Relaxed structures: Sn5STe4

In Sn5STe4, every S atom was replaced by O or Se. Each began in the structure of Sn5STe4, and the atoms and the lattice relaxed within its symmetry.

Sn5STe4 (R-3m), relaxed in PBEsol (VASP):
{"group": "R-3m", "cell": {"a": 4.375, "c": 53.213}, "sites": [["S", "3a", 0, 0, 0], ["Sn", "3b", 0, 0, 0.5], ["Sn", "6c", 0, 0, 0.097], ["Sn", "6c", 0, 0, 0.306], ["Te", "6c", 0, 0, 0.2015], ["Te", "6c", 0, 0, 0.3956]]}
